Relaxed point defects in LaNiO3 (R-3c)

Each is one defect in a periodic cell, named by the atoms that it adds and removes. Nearby atoms may have rearranged, and its site needn't be the most stable one. Unless it was free, the lattice is the bulk crystal's, which may come from another functional.

One interstitial O atom (La12Ni12O37, net moment 12 μB), relaxed in r2SCAN with the lattice free:
61
Lattice="-2.7143 -1.5645 8.8044 -8.1751 -4.6701 -0.0056 0.1051 -9.5213 0.0088" pbc="T T T"
Ni 0.089 -9.487 0.022
Ni -2.665 -4.732 0.016
O -5.358 -7.64 0.801
O -7.881 -12.516 0.972
O -3.765 -10.987 1.006
O -7.031 -9.838 0.964
O -1.379 -9.99 1.132
La -2.701 -7.896 1.076
La -8.077 -7.736 1.11
O -1.537 -5.786 1.138
O -4.183 -5.196 1.111
La -5.55 -3.22 1.089
O -2.262 -3.238 1.126
O -6.982 -5.468 1.242
O -4.468 -9.812 1.297
Ni -8.115 -10.979 2.166
Ni -5.421 -6.27 2.195
Ni -2.564 -1.68 2.267
O -3.854 -7.046 3.144
O -6.507 -11.66 3.191
La -8.035 -14.132 3.347
O -6.608 -7.351 3.332
O -1.143 -7.412 3.311
La -2.68 -4.791 3.27
O -1.055 -2.104 3.287
O -2.875 -9.597 3.44
O -8.374 -9.452 3.393
O -5.633 -4.751 3.436
O -3.843 -2.677 3.355
La -5.422 -9.43 3.505
Ni -2.662 -7.925 4.382
Ni -8.129 -7.826 4.408
Ni -5.413 -3.108 4.396
O -2.483 -6.258 5.33
O -5.096 -11.016 5.428
O -6.851 -13.087 5.5
La -8.153 -11.032 5.47
La -2.603 -11.042 5.507
O -4.174 -8.386 5.498
O -9.662 -8.281 5.466
La -5.403 -6.258 5.538
O -7.864 -6.214 5.45
O -9.628 -13.493 5.581
O -6.952 -8.844 5.561
O -4.262 -4.071 5.597
Ni -8.05 -14.147 6.635
Ni -5.399 -9.463 6.634
Ni -2.693 -4.72 6.57
O -9.284 -10.063 7.437
O -3.826 -10.135 7.637
La -8.14 -7.803 7.612
La -5.37 -3.106 7.621
O -6.609 -10.546 7.73
La -2.661 -7.905 7.708
O -3.9 -5.816 7.684
O -9.39 -5.711 7.705
O -6.569 -5.267 7.68
O -5.683 -7.879 7.767
O -2.89 -3.183 7.832
O -8.369 -12.61 7.866
Ni -8.241 -10.885 8.722

One O vacancy (La12Ni12O35, net moment 14 μB), relaxed in r2SCAN:
59
Lattice="2.7306 -1.5765 8.7223 2.7306 7.8827 -4.3611 -8.1919 4.7296 0" pbc="T T T"
O 1.2 7.378 -3.257
O -2.415 9.446 -3.32
O -4.235 11.727 -3.069
Ni -0.018 6.32 -2.184
Ni -2.713 10.996 -2.213
La -0.021 3.154 -1.091
O -1.22 5.261 -1.119
O -3.946 5.783 -1.099
O 1.497 5.8 -1.084
O -5.778 7.9 -1.146
La -2.726 7.887 -1.093
O -0.3 7.884 -1.103
La 2.622 7.912 -1.086
O -3.905 10.091 -1.051
Ni -0.004 0.004 0.015
Ni 2.719 4.747 -0.017
Ni -2.746 4.754 0.005
O 0.245 1.632 0.999
O -2.421 6.334 1.05
La -5.484 6.382 0.969
La -2.713 1.591 1.053
O -1.53 3.731 1.091
O 1.21 4.173 1.072
La 0.003 6.301 1.088
O 2.988 6.272 1.122
O -4.226 8.449 1.074
O 1.222 8.42 1.089
O -1.482 8.918 1.13
O -4.3 4.264 1.176
La -2.759 10.943 1.19
Ni 0.001 3.147 2.163
Ni -2.741 7.85 2.192
Ni 2.728 7.867 2.162
O -1.247 2.127 3.239
O 1.564 2.476 3.176
O -4.004 6.738 3.219
La 0.024 9.444 3.232
O -4.011 2.698 3.302
La -2.661 4.725 3.266
O -0.234 4.711 3.312
La 2.702 4.711 3.263
O 1.503 6.829 3.277
O -1.216 7.322 3.27
O -3.019 9.406 3.347
Ni -2.751 1.599 4.355
Ni 2.755 1.619 4.378
Ni -0.002 6.296 4.361
O 1.225 0.942 5.283
O -4.313 5.179 5.336
O -1.519 5.812 5.445
La 0 3.128 5.461
O -2.4 3.156 5.451
O 3.067 3.196 5.452
O 1.201 5.244 5.454
La -2.708 7.938 5.469
Ni -2.749 4.728 6.497
O 1.495 -0.547 7.6
O -0.275 1.59 7.613
O -3.953 3.653 7.612
